Relaxed structures: bilayer ZrNCl

The layers stand free in vacuum.

One layer alone (2 Cl, 2 N and 2 Zr atoms), relaxed in r2SCAN+rVV10:
6
Lattice="3.6038 0 0 -1.8019 3.121 0 0 0 30.24" pbc="T T F"
Cl 0 0 16.623
Zr 1.802 1.04 18.427
N 0 2.081 18.881
N 1.802 1.04 20.594
Zr 0 2.081 21.049
Cl 0 0 22.852
